Relaxed crystal structures

CsInSiO4 (R-3), relaxed in r2SCANh:
{"group": "R-3", "cell": {"a": 5.892, "c": 27.449}, "sites": [["Cs", "6c", 0, 0, 0.305], ["In", "6c", 0, 0, 0.0736], ["Si", "6c", 0, 0, 0.4414], ["O", "3a", 0, 0, 0], ["O", "3b", 0, 0, 0.5], ["O", "18f", 0.2617, 0.3807, 0.0873]]}

CsInSiO4 (R3), relaxed in r2SCANh:
{"group": "R3", "cell": {"a": 5.654, "c": 14.531}, "sites": [["Cs", "3a", 0, 0, 0.378], ["In", "3a", 0, 0, 0.1413], ["Si", "3a", 0, 0, 0.891], ["O", "3a", 0, 0, 0.0027], ["O", "9b", 0.3729, 0.2808, 0.187]]}

Cs3In5Si4O14 (P-6m2), relaxed in r2SCANh:
{"group": "P-6m2", "cell": {"a": 5.8, "c": 13.665}, "sites": [["Cs", "1a", 0, 0, 0], ["Cs", "2h", "1/3", "2/3", 0.1349], ["In", "1b", 0, 0, 0.5], ["In", "2g", 0, 0, 0.2542], ["In", "2i", "2/3", "1/3", 0.3644], ["Si", "2h", "1/3", "2/3", 0.3797], ["Si", "2i", "2/3", "1/3", 0.1256], ["O", "1d", "1/3", "2/3", 0.5], ["O", "1e", "2/3", "1/3", 0], ["O", "6n", 0.1791, 0.8209, 0.3428], ["O", "6n", 0.8196, 0.1804, 0.1629]]}

RbInSiO4 (R-3), relaxed in r2SCANh:
{"group": "R-3", "cell": {"a": 5.699, "c": 27.232}, "sites": [["Rb", "6c", 0, 0, 0.3102], ["In", "6c", 0, 0, 0.0743], ["Si", "6c", 0, 0, 0.4409], ["O", "3a", 0, 0, 0], ["O", "3b", 0, 0, 0.5], ["O", "18f", 0.301, 0.3855, 0.0865]]}

Cs9In5Si7O26 (R3), relaxed in r2SCANh:
{"group": "R3", "cell": {"a": 5.859, "c": 83.064}, "sites": [["Cs", "3a", 0, 0, 0], ["Cs", "3a", 0, 0, 0.3559], ["Cs", "3a", 0, 0, 0.3118], ["Cs", "3a", 0, 0, 0.7308], ["Cs", "3a", 0, 0, 0.6048], ["Cs", "3a", 0, 0, 0.0867], ["Cs", "3a", 0, 0, 0.9153], ["Cs", "3a", 0, 0, 0.1808], ["Cs", "3a", 0, 0, 0.8658], ["In", "3a", 0, 0, 0.0416], ["In", "3a", 0, 0, 0.9586], ["In", "3a", 0, 0, 0.4387], ["In", "3a", 0, 0, 0.4993], ["In", "3a", 0, 0, 0.227], ["Si", "3a", 0, 0, 0.687], ["Si", "3a", 0, 0, 0.6456], ["Si", "3a", 0, 0, 0.3948], ["Si", "3a", 0, 0, 0.2709], ["Si", "3a", 0, 0, 0.7835], ["Si", "3a", 0, 0, 0.8224], ["Si", "3a", 0, 0, 0.544], ["O", "3a", 0, 0, 0.6658], ["O", "3a", 0, 0, 0.4146], ["O", "3a", 0, 0, 0.2506], ["O", "3a", 0, 0, 0.8035], ["O", "3a", 0, 0, 0.5245], ["O", "9b", 0.8195, 0.1805, 0.0258], ["O", "9b", 0.8183, 0.1817, 0.9724], ["O", "9b", 0.1794, 0.8205, 0.0557], ["O", "9b", 0.1786, 0.8214, 0.9427], ["O", "9b", 0.5986, 0.0432, 0.1112], ["O", "9b", 0.5932, 0.0497, 0.1636], ["O", "9b", 0.2052, 0.3628, 0.2167]]}

Cs9In5Si7O26 (P1), relaxed in r2SCANh:
{"group": "P1", "cell": {"a": 5.86, "b": 5.873, "c": 27.041, "alpha": 88.88, "beta": 83.9, "gamma": 120.32}, "sites": [["Cs", "1a", 0, 0, 0], ["Cs", "1a", 0.2839, 0.6339, 0.0694], ["Cs", "1a", 0.3801, 0.6928, 0.9328], ["Cs", "1a", 0.5153, 0.2241, 0.1977], ["Cs", "1a", 0.8044, 0.4198, 0.8075], ["Cs", "1a", 0.7756, 0.8178, 0.2658], ["Cs", "1a", 0.1917, 0.1296, 0.7381], ["Cs", "1a", 0.6479, 0.9328, 0.5282], ["Cs", "1a", 0.2995, 0.2428, 0.5936], ["In", "1a", 0.9062, 0.9362, 0.1289], ["In", "1a", 0.0904, 0.0543, 0.8717], ["In", "1a", 0.0455, 0.4461, 0.3238], ["In", "1a", 0.0059, 0.604, 0.4859], ["In", "1a", 0.5816, 0.8609, 0.6714], ["Si", "1a", 0.621, 0.3029, 0.0632], ["Si", "1a", 0.7115, 0.3581, 0.9348], ["Si", "1a", 0.1935, 0.5725, 0.1908], ["Si", "1a", 0.4714, 0.7504, 0.8067], ["Si", "1a", 0.3628, 0.0885, 0.3541], ["Si", "1a", 0.3522, 0.2692, 0.4609], ["Si", "1a", 0.945, 0.5481, 0.6225], ["O", "1a", 0.6649, 0.3279, 0.9977], ["O", "1a", 0.1754, 0.5892, 0.252], ["O", "1a", 0.5119, 0.7586, 0.7437], ["O", "1a", 0.4499, 0.213, 0.408], ["O", "1a", 0.9674, 0.4972, 0.5638], ["O", "1a", 0.7615, 0.1442, 0.081], ["O", "1a", 0.7634, 0.6026, 0.0793], ["O", "1a", 0.3022, 0.1428, 0.0812], ["O", "1a", 0.8772, 0.2159, 0.9149], ["O", "1a", 0.8784, 0.6711, 0.9148], ["O", "1a", 0.4219, 0.2147, 0.9147], ["O", "1a", 0.0491, 0.7263, 0.1712], ["O", "1a", 0.0453, 0.2643, 0.1773], ["O", "1a", 0.5123, 0.7277, 0.1708], ["O", "1a", 0.3074, 0.9003, 0.8214], ["O", "1a", 0.3043, 0.4357, 0.8242], ["O", "1a", 0.7707, 0.9014, 0.8223], ["O", "1a", 0.1843, 0.7668, 0.3661], ["O", "1a", 0.6467, 0.1952, 0.3202], ["O", "1a", 0.1908, 0.201, 0.3326], ["O", "1a", 0.1901, 0.9909, 0.4967], ["O", "1a", 0.6108, 0.463, 0.4878], ["O", "1a", 0.1558, 0.3856, 0.4606], ["O", "1a", 0.7821, 0.262, 0.6552], ["O", "1a", 0.2466, 0.7235, 0.6372], ["O", "1a", 0.7898, 0.7133, 0.6319]]}

Cs7In5Si6O22 (Pm), relaxed in r2SCANh:
{"group": "Pm", "cell": {"a": 5.814, "b": 22.725, "c": 5.818, "beta": 119.78}, "sites": [["Cs", "1a", 0, 0, 0], ["Cs", "2c", 0.0326, 0.3124, 0.0284], ["Cs", "2c", 0.3462, 0.231, 0.6777], ["Cs", "2c", 0.6703, 0.0806, 0.3359], ["In", "1b", 0.1784, 0.5, 0.0617], ["In", "2c", 0.0067, 0.1519, 0.0053], ["In", "2c", 0.7251, 0.3855, 0.3873], ["Si", "2c", 0.3379, 0.0757, 0.6702], ["Si", "2c", 0.3861, 0.4308, 0.716], ["Si", "2c", 0.6752, 0.2268, 0.34], ["O", "1a", 0.3431, 0, 0.675], ["O", "1b", 0.2942, 0.5, 0.6402], ["O", "2c", 0.1244, 0.3915, 0.5442], ["O", "2c", 0.1831, 0.0976, 0.8219], ["O", "2c", 0.184, 0.0968, 0.3638], ["O", "2c", 0.3698, 0.2043, 0.189], ["O", "2c", 0.4805, 0.4274, 0.0332], ["O", "2c", 0.6194, 0.4146, 0.6545], ["O", "2c", 0.642, 0.0989, 0.8215], ["O", "2c", 0.6494, 0.3002, 0.3176], ["O", "2c", 0.8335, 0.2095, 0.6523], ["O", "2c", 0.8347, 0.2075, 0.1885]]}

CsInSiO4 (C2221), relaxed in r2SCANh:
{"group": "C222_1", "cell": {"a": 5.944, "b": 10.145, "c": 17.124}, "sites": [["Cs", "8c", 0.1071, 0.1793, 0.0549], ["In", "8c", 0.0881, 0.4859, 0.8868], ["Si", "8c", 0.0921, 0.1493, 0.8364], ["O", "4a", 0.4877, 0, 0], ["O", "4b", 0, 0.8158, 0.25], ["O", "8c", 0.1055, 0.0755, 0.6141], ["O", "8c", 0.1459, 0.2876, 0.8803], ["O", "8c", 0.1868, 0.443, 0.3309]]}

Cs9In5Si7O26 (P1), relaxed in r2SCANh:
{"group": "P1", "cell": {"a": 5.806, "b": 5.814, "c": 28.084, "alpha": 90.04, "beta": 84.06, "gamma": 119.94}, "sites": [["Cs", "1a", 0, 0, 0], ["Cs", "1a", 0.2891, 0.6458, 0.0657], ["Cs", "1a", 0.3763, 0.6887, 0.9342], ["Cs", "1a", 0.5384, 0.2722, 0.1883], ["Cs", "1a", 0.7891, 0.3963, 0.8115], ["Cs", "1a", 0.8224, 0.9161, 0.2552], ["Cs", "1a", 0.1626, 0.0854, 0.745], ["Cs", "1a", 0.7077, 0.8563, 0.416], ["Cs", "1a", 0.2518, 0.1273, 0.5947], ["In", "1a", 0.9162, 0.9601, 0.124], ["In", "1a", 0.081, 0.0414, 0.876], ["In", "1a", 0.109, 0.5578, 0.3161], ["In", "1a", -0.0219, 0.4941, 0.5125], ["In", "1a", 0.53, 0.7691, 0.6838], ["Si", "1a", 0.6248, 0.3137, 0.0617], ["Si", "1a", 0.7067, 0.354, 0.9383], ["Si", "1a", 0.2084, 0.6067, 0.1851], ["Si", "1a", 0.4545, 0.7283, 0.8148], ["Si", "1a", 0.4169, 0.214, 0.3547], ["Si", "1a", 0.3393, 0.1765, 0.4716], ["Si", "1a", 0.8923, 0.4519, 0.6428], ["O", "1a", 0.6645, 0.3342, 1], ["O", "1a", 0.1753, 0.5879, 0.2449], ["O", "1a", 0.4995, 0.7465, 0.7551], ["O", "1a", 0.4023, 0.2103, 0.4134], ["O", "1a", 0.954, 0.4784, 0.5845], ["O", "1a", 0.7665, 0.1548, 0.0795], ["O", "1a", 0.766, 0.6134, 0.0798], ["O", "1a", 0.3069, 0.1547, 0.08], ["O", "1a", 0.8719, 0.2067, 0.9206], ["O", "1a", 0.8719, 0.6656, 0.9202], ["O", "1a", 0.4129, 0.2069, 0.9201], ["O", "1a", 0.0625, 0.7669, 0.1696], ["O", "1a", 0.0632, 0.3023, 0.169], ["O", "1a", 0.5288, 0.7674, 0.1684], ["O", "1a", 0.2882, 0.8785, 0.8304], ["O", "1a", 0.2879, 0.4134, 0.8312], ["O", "1a", 0.753, 0.8783, 0.8315], ["O", "1a", 0.3578, 0.9226, 0.3396], ["O", "1a", 0.716, 0.4462, 0.3344], ["O", "1a", 0.1911, 0.2785, 0.3402], ["O", "1a", 0.2475, 0.8736, 0.4881], ["O", "1a", 0.6112, 0.3851, 0.4933], ["O", "1a", 0.1034, 0.2423, 0.4875], ["O", "1a", 0.8048, 0.1508, 0.6609], ["O", "1a", 0.1636, 0.6669, 0.6645], ["O", "1a", 0.6524, 0.5151, 0.6582]]}

Cs4In4Si4O15 (P1), relaxed in r2SCANh:
{"group": "P1", "cell": {"a": 5.781, "b": 5.876, "c": 16.097, "alpha": 79.56, "beta": 90.4, "gamma": 120.52}, "sites": [["Cs", "1a", 0.6277, 0.2553, 0.117], ["Cs", "1a", 0.3555, 0.7351, 0.8805], ["Cs", "1a", 0.9111, 0.8424, 0.2273], ["Cs", "1a", 0.0242, 0.1237, 0.7664], ["In", "1a", -0.0028, -0.0022, -0.0006], ["In", "1a", 0.1521, 0.4078, 0.3377], ["In", "1a", 0.7034, 0.5102, 0.6684], ["In", "1a", 0.8683, 0.7048, 0.4641], ["Si", "1a", 0.3005, 0.5962, 0.1076], ["Si", "1a", 0.6938, 0.3975, 0.8949], ["Si", "1a", 0.4677, 0.0307, 0.4077], ["Si", "1a", 0.3939, 0.8891, 0.6019], ["O", "1a", 0.1538, 0.768, 0.0805], ["O", "1a", 0.154, 0.3054, 0.08], ["O", "1a", 0.6225, 0.7707, 0.0808], ["O", "1a", 0.8304, 0.2186, 0.9258], ["O", "1a", 0.8299, 0.6802, 0.927], ["O", "1a", 0.3671, 0.2239, 0.9145], ["O", "1a", 0.2792, 0.5314, 0.2149], ["O", "1a", 0.773, 0.4926, 0.7895], ["O", "1a", 0.5496, 0.0226, 0.505], ["O", "1a", 0.2615, 0.7194, 0.3978], ["O", "1a", 0.7366, 0.1978, 0.3428], ["O", "1a", 0.2612, 0.1457, 0.3981], ["O", "1a", 0.4822, 0.122, 0.6551], ["O", "1a", 0.0667, 0.7406, 0.5907], ["O", "1a", 0.4642, 0.6693, 0.6483]]}

Cs8In6Si7O26 (P1), relaxed in r2SCANh:
{"group": "P1", "cell": {"a": 5.802, "b": 5.86, "c": 27.253, "alpha": 83.87, "beta": 89.93, "gamma": 120.31}, "sites": [["Cs", "1a", 0.6434, 0.2876, 0.0677], ["Cs", "1a", 0.4842, 0.9847, 0.5101], ["Cs", "1a", 0.9387, 0.9038, 0.1313], ["Cs", "1a", 0.1393, 0.344, 0.4438], ["Cs", "1a", 0.8162, 0.5835, 0.648], ["Cs", "1a", 0.1481, 0.2181, 0.7132], ["Cs", "1a", 0.091, 0.1159, 0.8628], ["Cs", "1a", 0.3822, 0.7269, 0.929], ["In", "1a", 0.0128, 0.007, -0.0015], ["In", "1a", 0.1517, 0.2848, 0.579], ["In", "1a", 0.2085, 0.5075, 0.1943], ["In", "1a", 0.8095, 0.7062, 0.3876], ["In", "1a", 0.9479, 0.8414, 0.269], ["In", "1a", 0.4735, 0.8523, 0.7736], ["Si", "1a", 0.3188, 0.6288, 0.0608], ["Si", "1a", 0.8269, 0.6523, 0.5183], ["Si", "1a", 0.5368, 0.1517, 0.2345], ["Si", "1a", 0.4901, 0.0664, 0.3479], ["Si", "1a", 0.4763, 0.9168, 0.6407], ["Si", "1a", 0.8022, 0.495, 0.8175], ["Si", "1a", 0.7067, 0.3842, 0.938], ["O", "1a", 0.163, 0.7893, 0.0465], ["O", "1a", 0.163, 0.3265, 0.0467], ["O", "1a", 0.6321, 0.7948, 0.0416], ["O", "1a", 0.9622, 0.4779, 0.5374], ["O", "1a", 0.9619, 0.9416, 0.538], ["O", "1a", 0.5026, 0.4857, 0.5265], ["O", "1a", 0.3293, 0.6033, 0.1229], ["O", "1a", 0.9079, 0.7254, 0.4571], ["O", "1a", 0.6307, 0.1701, 0.291], ["O", "1a", 0.3316, 0.838, 0.2286], ["O", "1a", 0.7964, 0.3012, 0.1964], ["O", "1a", 0.3307, 0.2655, 0.2289], ["O", "1a", 0.5843, 0.3172, 0.3778], ["O", "1a", 0.1626, 0.9126, 0.3418], ["O", "1a", 0.5702, 0.8621, 0.375], ["O", "1a", 0.3385, 0.0899, 0.6221], ["O", "1a", 0.3387, 0.6256, 0.6217], ["O", "1a", 0.8, 0.0835, 0.6316], ["O", "1a", 0.4057, 0.8489, 0.7023], ["O", "1a", 0.6913, 0.2317, 0.7898], ["O", "1a", 1.1273, 0.6534, 0.8164], ["O", "1a", 0.7028, 0.6898, 0.7921], ["O", "1a", 0.6965, 0.4083, 0.8756], ["O", "1a", 0.8624, 0.2243, 0.9517], ["O", "1a", 0.8624, 0.6868, 0.9514], ["O", "1a", 0.3942, 0.219, 0.9568]]}
